Relaxed surfaces of Ba3GeO (Pbcm)

Miller indices refer to the conventional cell with roughly a = 7.5 Å, b = 7.6 Å, c = 21.4 Å. A slab's termination, or an adsorbate's site, needn't be the most stable one. Unless it was free, the lattice is the bulk crystal's, which may come from another functional.

A (114) slab (72 Ba, 24 Ge and 24 O atoms), relaxed in r2SCAN+rVV10 with the first 40 atoms held:
120
Lattice="10.6708 0 0 -0.0125 30.2078 0 0 0 26.6612" pbc="T T F"
Ba 4.962 1.643 11.711
Ba 10.302 5.98 11.7
Ba 0.264 13.533 11.702
Ba 4.955 16.747 11.711
Ba 0.369 21.049 11.735
Ba 4.894 24.334 11.676
Ba 10.4 28.603 11.736
Ba 5.008 9.154 11.752
Ba 7.98 11.342 12.792
Ba 8.025 18.816 12.867
Ba 7.984 3.339 13.241
Ge 2.451 7.676 13.233
Ge 7.868 7.734 13.175
Ge 8.037 0.046 13.311
O 5.31 3.822 13.308
O 10.645 3.822 13.308
Ba 2.648 4.341 13.342
O 5.306 11.377 13.31
O 10.642 11.377 13.31
Ge 8.031 15.15 13.311
Ba 8.023 25.92 13.319
Ge 2.646 0.006 13.35
Ge 2.64 15.11 13.35
O 0.029 18.883 13.351
O 5.364 18.883 13.351
Ge 8.22 22.584 13.429
O 0.026 26.438 13.353
O 5.361 26.438 13.354
Ba 2.687 26.922 13.42
Ge 2.803 22.527 13.486
Ba 2.645 11.445 13.794
Ba 2.691 18.918 13.869
Ba 0.27 1.657 14.925
Ba 10.302 9.211 14.926
Ba 5.663 21.106 14.91
Ba 5.777 5.926 14.985
Ba 5.715 13.513 14.951
Ba 10.407 16.727 14.959
Ba 0.369 24.281 14.961
Ba 5.709 28.617 14.951
Ba 5.256 2.582 8.134
Ba 10.532 4.958 8.128
Ba 5.145 10.176 8.109
Ba 10.492 12.575 8.117
Ba 5.388 17.742 8.115
Ba 10.562 20.103 8.124
Ba 10.577 27.573 8.142
Ba 5.494 25.226 8.157
Ba 2.66 15.066 9.018
Ba 2.701 22.588 8.989
O 10.617 7.12 9.443
Ba 2.62 7.306 9.408
Ba 7.992 7.953 9.438
Ba 2.686 29.877 9.432
Ba 8.021 0.27 9.524
O 5.336 0.421 9.5
O 5.28 8.015 9.48
O 0.028 14.764 9.476
O 5.228 15.575 9.47
O 0.112 22.271 9.506
O 5.282 23.053 9.512
O 0.017 29.715 9.466
Ge 7.869 11.386 9.578
Ge 2.676 18.965 9.646
Ge 2.705 3.882 9.73
Ge 2.577 11.495 9.671
Ba 7.972 15.189 9.734
Ge 8.001 18.903 9.664
Ge 2.776 26.435 9.715
Ge 8.021 3.669 9.771
Ba 8.013 22.64 9.834
Ge 8.089 26.312 9.847
Ba 0.297 2.131 11.14
Ba 5.557 5.499 11.058
Ba 5.096 13.052 11.136
Ba 0.277 17.198 11.109
Ba 0.242 24.748 11.095
Ba 0.321 9.67 11.191
Ba 5.136 20.586 11.16
Ba 5.609 28.113 11.165
Ba 5.061 2.147 15.496
Ba 5.535 9.674 15.501
Ba 5.574 17.208 15.525
Ba 10.35 20.59 15.47
Ba 10.374 28.129 15.522
Ba 10.428 5.512 15.566
Ba 10.394 13.062 15.552
Ba 5.114 24.761 15.603
Ge 2.581 3.949 16.814
Ba 2.658 7.621 16.827
Ge 7.895 3.825 16.947
Ba 2.699 15.071 16.928
Ge 7.966 26.378 16.931
Ge 2.65 26.591 16.89
Ge 7.995 11.296 17.015
Ge 2.67 11.358 16.997
Ge 8.094 18.765 16.99
O 5.389 7.207 17.149
Ge 2.801 18.875 17.083
Ba 2.65 29.99 17.138
Ba 7.985 0.383 17.23
O 10.654 0.545 17.196
O 10.559 7.989 17.155
O 5.442 14.685 17.191
O 10.643 15.496 17.185
O 5.391 22.245 17.181
Ba 2.678 22.307 17.223
O 0.054 23.14 17.219
O 5.335 29.839 17.161
Ba 8.051 22.954 17.253
Ba 8.011 15.195 17.643
Ba 7.97 7.672 17.672
Ba 0.094 2.687 18.52
Ba 5.177 5.034 18.505
Ba 0.109 10.157 18.537
Ba 5.282 12.518 18.546
Ba 0.179 17.685 18.544
Ba 0.139 25.303 18.533
Ba 5.415 27.679 18.527
Ba 5.525 20.084 18.552

A (010) slab (48 Ba, 16 Ge and 16 O atoms), relaxed in r2SCAN+rVV10 with the first 32 atoms held:
80
Lattice="7.5432 0 0 0 21.3787 0 0 0 30.5557" pbc="T T F"
Ge 1.944 5.345 13.137
O 5.657 2.671 13.348
O 5.657 8.019 13.348
Ba 6.199 16.034 13.315
Ge 1.846 0 13.391
Ba 5.122 0 13.391
Ge 1.846 10.689 13.391
Ba 5.122 10.689 13.391
O 5.657 13.36 13.434
O 5.657 18.708 13.434
Ba 6.199 5.345 13.467
Ge 1.944 16.034 13.645
Ba 3.526 3.061 14.997
Ba 3.526 7.628 14.997
Ba 0.204 12.97 15.108
Ba 0.204 19.098 15.108
Ba 7.339 2.281 15.448
Ba 7.339 8.409 15.448
Ba 4.018 13.751 15.558
Ba 4.018 18.317 15.558
Ge 5.6 5.345 16.911
O 1.886 2.671 17.122
O 1.886 8.019 17.122
Ba 1.344 16.034 17.089
Ba 2.421 0 17.165
Ge 5.697 0 17.165
Ba 1.344 5.345 17.24
Ba 2.421 10.689 17.165
Ge 5.697 10.689 17.165
O 1.886 13.36 17.208
O 1.886 18.708 17.208
Ge 5.6 16.034 17.418
Ba 6.93 2.555 8.186
Ba 6.93 8.134 8.186
Ba 4.424 13.465 8.302
Ba 4.424 18.603 8.302
Ba 1.512 16.034 9.414
Ba 2.17 0.023 9.595
O 1.498 2.602 9.565
Ba 1.705 5.345 9.623
O 1.498 8.087 9.565
Ba 2.17 10.667 9.595
O 2.26 13.446 9.646
O 2.26 18.622 9.646
Ge 5.915 5.345 9.798
Ge 5.58 0.025 9.865
Ge 5.58 10.665 9.865
Ge 5.619 16.034 9.981
Ba 4.001 2.955 11.156
Ba 4.001 7.735 11.156
Ba 7.384 13.062 11.231
Ba 7.384 19.006 11.231
Ba 0.223 2.394 11.801
Ba 0.223 8.295 11.801
Ba 3.504 13.697 11.904
Ba 3.504 18.371 11.904
Ba 4.039 3.008 18.651
Ba 4.039 7.682 18.651
Ba 7.32 13.083 18.755
Ba 7.32 18.985 18.755
Ba 0.159 2.373 19.325
Ba 0.159 8.317 19.325
Ba 3.542 13.644 19.399
Ba 3.542 18.424 19.399
Ge 1.924 5.345 20.575
Ge 1.963 10.714 20.691
Ge 1.963 21.354 20.691
Ge 1.628 16.034 20.758
O 5.283 2.757 20.909
O 5.283 7.933 20.909
Ba 5.838 16.034 20.932
Ba 5.373 10.712 20.961
O 6.046 13.291 20.991
O 6.046 18.777 20.991
Ba 5.373 21.356 20.961
Ba 6.031 5.345 21.141
Ba 3.119 2.776 22.254
Ba 3.119 7.914 22.254
Ba 0.613 13.244 22.37
Ba 0.613 18.824 22.37

A (100) slab (48 Ba, 16 Ge and 16 O atoms), relaxed in r2SCAN+rVV10 with the first 32 atoms held:
80
Lattice="7.5476 0 0 0 21.3787 0 0 0 30.4788" pbc="T T F"
Ba 5.661 0 12.818
Ba 5.661 10.689 12.818
Ge 2.14 5.345 13.296
Ge 1.633 16.034 13.296
Ge 1.887 0 13.393
O 5.704 2.671 13.354
O 5.704 8.019 13.354
Ge 1.887 10.689 13.393
O 5.618 13.36 13.354
O 5.618 18.708 13.354
Ba 5.585 5.345 13.895
Ba 5.736 16.034 13.895
Ba 3.604 2.281 15.036
Ba 3.604 8.409 15.036
Ba 0.17 12.97 15.036
Ba 0.17 19.098 15.036
Ba 7.378 2.281 15.443
Ba 7.378 8.409 15.443
Ba 3.944 12.97 15.443
Ba 3.944 19.098 15.443
Ba 1.811 5.345 16.583
Ba 1.963 16.034 16.583
Ge 5.661 0 17.086
O 1.93 2.671 17.125
O 1.93 8.019 17.125
Ge 5.661 10.689 17.086
O 1.844 13.36 17.125
O 1.844 18.708 17.125
Ge 5.914 5.345 17.183
Ge 5.407 16.034 17.183
Ba 1.887 0 17.661
Ba 1.887 10.689 17.661
Ba 6.979 2.593 8.195
Ba 6.979 8.096 8.195
Ba 4.343 13.283 8.195
Ba 4.343 18.785 8.195
Ba 2.028 5.345 9.196
Ba 1.746 16.034 9.196
O 1.558 2.739 9.6
O 1.558 7.95 9.6
O 2.215 13.428 9.6
O 2.215 18.64 9.6
Ge 5.661 0 9.666
Ge 5.661 10.689 9.666
Ba 1.887 0 9.845
Ge 5.92 5.345 9.801
Ba 1.887 10.689 9.845
Ge 5.401 16.034 9.801
Ba 4.008 2.919 11.153
Ba 4.008 7.77 11.153
Ba 7.313 13.609 11.153
Ba 7.313 18.459 11.153
Ba 0.306 3.004 11.846
Ba 0.306 7.685 11.846
Ba 3.468 13.694 11.846
Ba 3.468 18.374 11.846
Ba 4.08 3.004 18.633
Ba 4.08 7.685 18.633
Ba 7.242 13.694 18.633
Ba 7.242 18.374 18.633
Ba 0.235 2.919 19.326
Ba 0.235 7.77 19.326
Ba 3.539 13.609 19.326
Ba 3.539 18.459 19.326
Ba 5.661 0 20.633
Ba 5.661 10.689 20.633
Ge 2.146 5.345 20.678
Ge 1.627 16.034 20.678
Ge 1.887 0 20.813
Ge 1.887 10.689 20.813
O 5.332 2.739 20.879
O 5.332 7.95 20.879
O 5.989 13.428 20.879
O 5.989 18.64 20.879
Ba 5.801 5.345 21.283
Ba 5.52 16.034 21.283
Ba 3.205 2.593 22.284
Ba 3.205 8.096 22.284
Ba 0.569 13.283 22.284
Ba 0.569 18.785 22.284

A (014) slab (72 Ba, 24 Ge and 24 O atoms), relaxed in r2SCAN+rVV10 with the first 44 atoms held:
120
Lattice="7.5432 0 0 0 36.9933 0 0 0 28.5745" pbc="T T F"
Ba 7.339 4.962 11.885
Ba 4.018 14.3 11.951
Ba 3.526 4.144 12.262
Ba 0.204 13.481 12.328
Ba 7.339 32.255 12.524
Ba 4.018 23.098 12.586
Ge 1.944 1.306 13.05
Ba 6.199 1.575 13.241
O 1.886 6.103 13.17
Ge 1.846 10.761 13.197
Ba 5.122 10.761 13.197
O 1.886 15.42 13.223
Ba 6.199 19.948 13.153
O 1.886 24.67 13.22
Ge 1.846 29.258 13.197
Ba 5.122 29.258 13.197
O 1.886 33.846 13.173
Ge 1.944 20.217 13.343
Ba 4.018 35.418 13.808
Ba 7.339 26.262 13.87
Ba 0.204 8.042 14.066
Ba 3.526 17.379 14.132
Ba 4.018 7.223 14.443
Ba 7.339 16.561 14.509
Ba 0.204 35.334 14.705
Ba 3.526 26.178 14.767
Ge 5.6 4.386 15.231
Ba 1.344 23.028 15.334
Ba 1.344 4.655 15.421
O 5.657 9.183 15.351
Ba 2.421 13.841 15.378
Ge 5.697 13.841 15.378
O 5.657 18.5 15.404
O 5.657 27.75 15.401
Ba 2.421 32.338 15.378
Ge 5.697 32.338 15.378
O 5.657 36.926 15.354
Ge 5.6 23.297 15.524
Ba 3.526 1.505 15.988
Ba 0.204 29.341 16.051
Ba 7.339 11.122 16.247
Ba 4.018 20.459 16.313
Ba 3.526 10.303 16.624
Ba 0.204 19.641 16.69
Ba 0.764 7.471 7.929
Ba 2.932 35.067 7.889
Ba 0.724 25.943 8.008
Ba 3.154 16.834 8.089
Ba 5.142 4.927 8.944
Ba 6.207 14.223 8.947
Ba 5.169 23.47 8.991
Ge 1.82 32.198 9.039
Ba 6.115 32.63 8.951
O 1.852 9.235 9.113
Ba 0.009 20.161 9.131
Ge 1.915 23.039 9.086
O 1.917 27.686 9.113
Ba 3.724 29.355 9.13
O 1.934 36.891 9.073
Ge 1.874 4.68 9.208
O 1.848 18.532 9.156
Ge 1.918 14.003 9.299
Ba 0.262 1.789 9.397
Ba 3.555 11.115 9.44
Ba 3.866 1.161 10.159
Ba 7.526 10.542 10.236
Ba 0.121 29.18 10.289
Ba 3.578 20.063 10.369
O 5.631 3.155 10.765
O 5.698 12.484 10.8
O 5.637 30.881 10.83
O 5.656 21.725 10.875
Ge 5.941 26.218 10.873
Ge 5.398 35.302 10.855
Ge 5.889 7.788 11.025
Ge 5.391 17.158 10.958
Ba 2.575 7.713 11.066
Ba 1.185 16.987 11.1
Ba 2.589 26.283 11.143
Ba 1.184 35.464 11.077
Ba 0.216 23.164 11.738
Ba 3.534 32.317 11.706
Ba 7.327 1.439 16.837
Ba 4.009 29.279 16.869
Ba 4.954 35.313 17.432
Ba 6.358 7.616 17.475
Ge 1.654 16.815 17.549
Ba 4.968 16.889 17.508
Ba 6.359 26.132 17.497
Ge 2.152 7.445 17.617
O 1.887 2.878 17.7
Ge 2.145 26.294 17.72
O 1.907 30.715 17.744
Ge 1.602 35.378 17.702
O 1.846 12.118 17.775
O 1.913 21.448 17.81
Ba 3.965 4.54 18.206
Ba 0.017 14.06 18.339
Ba 7.422 32.416 18.285
Ba 3.677 23.441 18.416
Ba 3.988 13.487 19.135
Ba 7.281 22.814 19.177
Ge 5.625 10.6 19.275
Ba 7.534 4.442 19.443
O 5.695 6.071 19.419
Ge 5.669 19.922 19.366
Ba 3.82 32.241 19.445
Ge 5.628 1.564 19.489
O 5.692 15.368 19.462
O 5.609 24.705 19.502
Ge 5.724 29.399 19.535
O 5.626 33.91 19.462
Ba 2.374 1.133 19.584
Ba 1.337 10.38 19.628
Ba 2.402 19.676 19.631
Ba 1.428 28.966 19.624
Ba 4.39 7.768 20.486
Ba 6.779 17.132 20.646
Ba 6.819 35.653 20.567
Ba 4.611 26.529 20.685

A (114) slab (72 Ba, 24 Ge and 24 O atoms), relaxed in r2SCAN+rVV10 with the first 42 atoms held:
120
Lattice="10.6708 0 0 -0.0125 30.2078 0 0 0 27.5946" pbc="T T F"
Ba 5.777 5.926 11.676
Ba 10.233 20.564 12.143
Ba 4.969 2.21 12.167
Ba 10.346 5.385 12.218
Ba 5.603 9.764 12.169
Ba 10.294 12.978 12.177
Ba 5.708 17.28 12.201
Ba 5.068 24.833 12.203
Ba 10.288 28.082 12.177
Ba 2.648 7.572 13.259
Ba 2.693 15.046 13.334
Ge 2.535 3.964 13.641
Ge 7.789 3.907 13.699
Ba 2.639 29.777 13.708
O 5.313 0.053 13.774
O 10.648 0.053 13.774
Ba 7.986 0.571 13.809
O 5.31 7.608 13.777
O 10.645 7.607 13.777
Ge 7.978 11.341 13.817
Ge 2.699 11.38 13.777
O 0.032 15.114 13.818
O 5.367 15.114 13.818
Ba 2.691 22.15 13.786
O 0.029 22.668 13.82
O 5.364 22.668 13.82
Ge 7.972 26.445 13.817
Ge 2.693 26.484 13.777
Ge 2.888 18.815 13.895
Ba 8.025 23.152 13.887
Ge 8.142 18.757 13.953
Ba 7.984 7.675 14.261
Ba 8.029 15.149 14.336
Ba 4.969 5.442 15.393
Ba 0.383 9.744 15.417
Ba 5.074 12.958 15.426
Ba 0.331 17.336 15.376
Ba 5.708 20.511 15.428
Ba 0.377 24.847 15.417
Ba 5.596 28.096 15.392
Ba 0.444 2.157 15.452
Ba 4.9 16.795 15.919
Ba 0.046 9.719 8.179
Ba 10.38 5.957 8.491
Ba 5.11 8.856 8.505
Ba 0.069 14.007 8.495
Ba 5.151 1.179 8.574
Ba 5.27 16.275 8.628
Ba 0.213 21.407 8.634
Ba 10.491 28.884 8.621
Ba 7.693 11.639 9.416
Ba 7.986 19.012 9.46
Ba 7.802 25.895 9.731
O 10.595 11.602 9.75
O 5.246 3.429 9.937
Ba 7.894 3.432 9.916
Ge 2.249 7.781 9.855
Ge 8.027 7.859 9.918
O 5.453 18.43 9.937
Ba 2.931 26.646 9.861
O 10.602 4.12 10.015
Ba 2.721 4.177 9.976
O 5.296 10.992 9.95
O 10.61 19.158 10.007
O 10.405 26.809 9.955
Ge 8.025 0.209 10.147
Ge 8.026 15.046 10.21
Ge 2.651 15.086 10.163
Ge 2.651 30.11 10.193
Ba 2.76 11.576 10.281
Ba 2.688 18.888 10.327
Ge 8.276 22.518 10.3
O 5.361 26.464 10.294
Ge 2.609 22.449 10.466
Ba 5.523 21.168 11.437
Ba 0.213 1.69 11.512
Ba 10.454 16.873 11.533
Ba 0.203 24.44 11.593
Ba 5.711 28.587 11.63
Ba 10.303 9.306 11.788
Ba 5.61 13.492 11.751
Ba 5.067 9.23 15.844
Ba 0.374 13.415 15.806
Ba 4.953 24.343 15.964
Ba 10.461 28.489 16.001
Ba 0.223 5.849 16.062
Ba 10.464 21.031 16.083
Ba 5.154 1.553 16.158
Ge 8.068 0.272 17.128
Ge 2.401 0.203 17.294
Ba 7.989 3.834 17.268
Ba 7.917 11.145 17.314
O 5.304 26.465 17.3
Ge 8.026 7.635 17.431
Ge 2.651 7.675 17.385
Ge 2.652 22.512 17.447
Ge 8.014 22.819 17.402
O 0.067 3.563 17.587
O 5.381 11.73 17.644
Ba 7.956 18.545 17.619
O 0.075 18.601 17.579
O 0.26 26.12 17.639
O 5.224 4.291 17.657
Ge 2.65 14.862 17.677
Ge 8.428 14.941 17.74
Ba 2.783 19.289 17.678
O 5.431 19.293 17.658
Ba 7.734 26.283 17.734
O 0.082 11.119 17.844
Ba 2.862 27.034 17.863
Ba 2.691 3.709 18.134
Ba 2.984 11.083 18.179
Ba 10.464 1.314 18.96
Ba 5.407 6.447 18.967
Ba 5.526 21.542 19.02
Ba 0.174 24.046 18.973
Ba 10.608 8.714 19.1
Ba 5.567 13.865 19.089
Ba 0.297 16.764 19.104
Ba 10.631 13.002 19.416

A (016) slab (96 Ba, 32 Ge and 32 O atoms), relaxed in r2SCAN+rVV10 with the first 56 atoms held:
160
Lattice="7.5432 0 0 0 50.0782 0 0 0 28.753" pbc="T T F"
Ba 7.339 15.936 12.339
Ba 3.526 28.354 12.294
Ba 4.018 3.823 12.533
Ba 0.204 41.282 12.484
Ba 6.199 9.594 12.733
Ge 1.944 34.472 12.657
Ba 2.421 22.182 12.765
Ge 5.697 22.182 12.765
Ba 6.199 34.77 12.798
Ba 2.421 47.221 12.765
Ge 5.697 47.221 12.765
Ge 1.944 9.892 12.874
Ba 0.204 3.082 13.047
Ba 4.018 40.541 12.998
Ba 3.526 16.01 13.237
Ba 7.339 28.428 13.192
O 1.886 5.147 13.591
O 5.657 17.668 13.588
O 1.886 30.108 13.554
O 5.657 42.629 13.551
Ba 4.018 31.767 13.905
Ba 0.204 19.349 13.95
Ba 3.526 7.235 14.144
Ba 7.339 44.695 14.095
Ba 1.344 13.007 14.344
Ge 5.6 37.885 14.268
Ge 1.846 0.556 14.377
Ba 5.122 0.556 14.377
Ge 1.846 25.595 14.377
Ba 5.122 25.595 14.377
Ba 1.344 38.183 14.409
Ge 5.6 13.304 14.485
Ba 3.526 43.954 14.609
Ba 7.339 6.495 14.658
Ba 4.018 19.423 14.848
Ba 0.204 31.841 14.803
O 5.657 8.56 15.202
O 1.886 21.081 15.199
O 5.657 33.521 15.165
O 1.886 46.042 15.162
Ba 3.526 35.179 15.516
Ba 7.339 22.761 15.561
Ba 0.204 48.107 15.706
Ba 4.018 10.648 15.755
Ge 1.944 41.298 15.879
Ba 2.421 3.968 15.988
Ge 5.697 3.968 15.988
Ba 6.199 16.419 15.955
Ba 2.421 29.007 15.988
Ge 5.697 29.007 15.988
Ba 6.199 41.595 16.02
Ge 1.944 16.717 16.096
Ba 4.018 47.367 16.22
Ba 0.204 9.907 16.269
Ba 7.339 35.253 16.414
Ba 3.526 22.835 16.459
Ba 1.682 0.02 8.044
Ba 5.432 12.503 8.032
Ba 2.88 30.429 8.112
Ba 6.785 18.036 8.225
Ba 6.886 43.061 8.253
Ba 3.27 5.603 8.388
Ge 2.104 11.891 8.466
Ge 5.89 49.503 8.551
Ba 0.061 9.108 8.816
O 1.811 32.38 9.006
O 5.732 44.976 9.03
Ba 3.959 46.822 8.97
O 1.906 7.445 9.074
O 5.511 19.92 9.057
Ba 3.379 21.212 9.052
Ba 7.341 33.892 9.144
Ba 6.129 2.728 9.434
Ba 2.275 15.305 9.434
Ba 6.109 28.139 9.551
Ba 2.445 40.666 9.569
Ge 5.573 15.349 9.763
Ge 1.77 27.814 9.762
Ba 0.008 46.607 9.848
Ge 1.932 2.868 9.895
Ba 3.692 33.885 9.906
Ge 5.656 40.505 9.949
Ba 3.636 9.212 9.965
Ba 7.282 21.575 9.98
O 5.786 10.919 10.131
O 2.02 48.464 10.141
O 1.996 23.119 10.412
Ba 3.648 25.021 10.407
O 5.757 35.638 10.435
Ba 7.323 37.772 10.612
Ba 0.229 12.432 10.914
Ge 1.52 18.826 10.895
Ge 5.388 31.214 10.919
Ba 3.785 0.184 11.004
Ge 5.379 6.494 11.137
Ge 1.645 43.889 11.123
Ba 1.131 6.206 11.17
Ba 4.91 18.687 11.238
Ba 4.971 43.866 11.212
Ba 1.2 31.247 11.25
Ba 3.737 37.278 11.328
Ba 3.998 12.613 11.547
Ba 0.118 25.028 11.463
Ba 7.525 49.852 11.459
O 1.942 39.225 11.727
O 5.659 26.757 11.756
O 1.93 14.325 11.948
O 5.749 1.767 11.953
O 1.975 11.93 16.842
O 5.733 49.393 16.811
O 5.661 24.489 16.965
O 1.905 36.88 16.957
Ba 3.957 38.576 17.239
Ba 7.51 1.335 17.296
Ba 3.699 13.975 17.345
Ba 0.13 26.158 17.281
Ba 1.191 19.841 17.536
Ba 4.978 32.392 17.462
Ge 1.598 7.236 17.623
Ba 4.9 7.438 17.594
Ba 1.116 45.096 17.552
Ba 3.77 0.937 17.743
Ge 5.319 44.661 17.731
Ba 0.007 13.507 17.781
Ge 5.392 20.088 17.752
Ge 1.581 32.377 17.814
Ba 3.673 26.183 18.335
Ba 7.454 38.618 18.322
O 5.791 40.507 18.307
O 2.022 28.121 18.355
O 1.992 2.704 18.619
O 5.79 15.33 18.628
Ba 3.47 42.017 18.712
Ba 7.32 29.603 18.792
Ba 7.492 4.579 18.881
Ge 5.706 10.861 18.907
Ge 5.561 35.782 18.924
Ge 1.91 48.297 18.858
Ba 3.848 17.263 18.954
Ge 1.784 23.459 18.989
Ba 6.139 23.079 19.181
Ba 2.361 35.502 19.178
Ba 2.369 10.959 19.336
Ba 6.085 48.473 19.344
O 1.75 43.724 19.634
Ba 3.929 4.412 19.749
O 5.713 6.253 19.703
Ba 3.386 29.979 19.74
O 5.532 31.247 19.709
Ba 7.164 42.411 19.713
Ba 0.225 16.952 19.773
O 1.964 18.831 19.755
Ge 5.851 1.689 20.206
Ge 2.12 14.287 20.243
Ba 6.988 8.142 20.414
Ba 3.124 45.577 20.425
Ba 2.993 20.795 20.57
Ba 6.711 33.157 20.573
Ba 1.663 1.113 20.705
Ba 5.45 13.71 20.732

A (212) slab (96 Ba, 32 Ge and 32 O atoms), relaxed in r2SCAN+rVV10 with the first 60 atoms held:
160
Lattice="16.8749 0 0 3.3718 22.4182 0 0 0 28.3642" pbc="T T F"
O 12.612 1.267 11.998
O 17.751 6.857 11.963
O 5.937 12.465 11.962
O 10.922 18.077 12
Ba 17.473 4.172 12.328
Ba 10.721 15.381 12.328
Ba 15.848 20.973 12.29
Ba 5.589 9.785 12.355
Ge 14.537 9.871 12.627
Ba 8.571 12.248 12.573
Ba 16.624 13.064 12.566
Ba 4.693 18.67 12.578
Ba 13.552 17.876 12.657
Ba 6.987 1.919 12.768
Ge 9.257 4.305 12.751
Ba 12.166 7.518 12.758
Ge 2.505 15.514 12.751
Ge 7.332 21.148 12.844
Ba 3.307 6.822 13.149
Ba 15.04 1.246 13.231
O 0.799 1.775 13.607
O 5.937 7.364 13.571
O 10.999 12.972 13.57
O 15.984 18.585 13.608
Ba 8.571 7.893 13.947
Ba 3.429 2.317 14.03
Ge 2.776 10.409 14.335
Ba 11.444 1.622 14.42
Ge 14.354 4.834 14.427
Ba 16.624 7.22 14.41
Ge 7.602 16.043 14.427
Ba 13.431 13.681 14.522
Ba 5.415 12.888 14.601
Ba 10.358 18.494 14.613
Ba 18.412 19.31 14.606
Ge 12.445 21.687 14.551
Ba 4.519 21.773 14.823
Ba 6.138 4.968 14.85
Ba 11.135 10.584 14.888
Ba 16.261 16.177 14.85
O 5.86 2.283 15.216
O 10.999 7.872 15.18
O 16.061 13.48 15.179
O 4.17 19.093 15.217
Ba 10.721 5.187 15.545
Ba 3.97 16.396 15.545
Ba 9.096 21.989 15.508
Ba 15.712 10.8 15.572
Ge 7.786 10.886 15.845
Ba 18.694 13.263 15.79
Ba 9.873 14.079 15.783
Ba 14.816 19.685 15.795
Ba 6.8 18.892 15.874
Ba 17.11 2.934 15.986
Ge 2.505 5.321 15.968
Ba 5.415 8.533 15.975
Ge 12.629 16.53 15.968
Ge 17.455 22.163 16.061
Ba 8.289 2.262 16.449
Ba 13.431 7.838 16.366
Ba 13.722 5.003 7.977
Ba 2.097 10.708 8.018
Ba 6.933 7.894 8.119
Ba 12.026 21.827 8.116
Ba 7.101 16.272 8.174
Ba 1.946 2.462 8.324
Ge 16.252 8.562 8.444
Ba 10.018 11.171 8.369
Ba 12.406 13.875 8.366
Ba 15.053 16.903 8.423
Ge 11.023 3.008 8.515
Ba 17.512 19.611 8.468
Ge 4.225 14.199 8.564
Ge 9.179 19.883 8.666
Ba 7.656 3.334 8.795
Ba 5.951 20.218 8.785
O 12.445 11.464 8.902
Ba 17.906 14.44 8.906
O 17.47 17.18 8.936
O 7.608 5.81 9.024
Ba 12.92 8.788 8.953
O 2.509 0.264 9.061
Ba 6.354 12 9.316
Ba 11.302 17.696 9.328
Ba 1.973 6.467 9.42
Ba 13.596 0.974 9.452
Ba 15.308 11.484 9.454
Ge 9.286 14.208 9.605
Ba 3.406 17.111 9.627
Ge 15.88 3.271 9.747
Ge 4.19 8.908 9.687
Ge 14.229 19.814 9.664
Ba 10.095 6.037 9.84
Ba 4.95 0.449 10.006
O 12.808 6.4 10.12
O 17.769 12.046 10.126
O 7.697 0.739 10.181
O 5.914 17.547 10.206
Ba 15.327 6.785 10.912
Ba 10.102 1.367 11.025
Ge 3.964 3.656 11.049
Ge 9.37 9.309 10.995
Ge 14.196 14.898 11.049
Ba 1.164 0.439 11.234
Ba 6.346 6.01 11.221
Ge 19.058 20.427 11.223
Ba 3.251 12.569 11.351
Ba 8.184 18.28 11.428
Ba 17.889 9.509 11.535
Ba 12.13 11.802 11.492
Ba 17.069 17.406 11.533
Ba 12.799 3.96 11.566
Ba 6.037 15.106 11.595
Ba 11.108 20.742 11.589
O 4.18 13.991 16.938
O 10.871 2.864 17.022
O 16.022 8.427 16.958
O 9.165 19.647 16.994
Ba 1.785 8.775 17.166
Ba 13.54 3.265 17.316
Ba 4.672 2.608 17.518
Ba 9.724 8.113 17.48
Ge 17.744 17.046 17.488
Ge 2.278 0.339 17.622
Ba 6.688 14.478 17.651
Ge 12.593 11.127 17.775
Ba 11.629 20.24 17.824
Ge 7.36 5.659 17.859
Ba 15.698 13.999 18.06
Ba 3.671 19.498 18.059
Ba 10.967 0.239 18.19
O 9.352 14.434 18.232
O 14.261 20.187 18.246
Ba 15.937 5.842 18.339
Ba 4.208 11.364 18.342
Ba 9.248 17.009 18.259
O 16.193 3.374 18.353
O 4.594 8.832 18.371
Ge 17.939 11.662 18.585
Ba 15.907 0.549 18.731
Ba 9.182 11.752 18.707
Ge 6.041 17.359 18.735
Ba 14.285 17.363 18.707
Ba 4.061 6.218 18.762
Ge 12.538 6.25 18.938
Ge 7.282 0.73 19.04
Ba 3.053 15.172 19.024
Ba 11.976 14.143 19.124
Ba 7.889 20.817 19.066
Ba 10.103 4.125 19.196
Ba 15.409 9.74 19.154
Ba 16.928 19.79 19.16
O 14.05 15.141 19.474
O 18.992 20.75 19.513
Ba 1.698 3.069 19.578
Ba 6.845 8.57 19.703
O 9.239 9.37 19.678
O 4.066 3.85 19.764
Ba 11.497 8.978 20.484
Ba 6.231 3.402 20.671
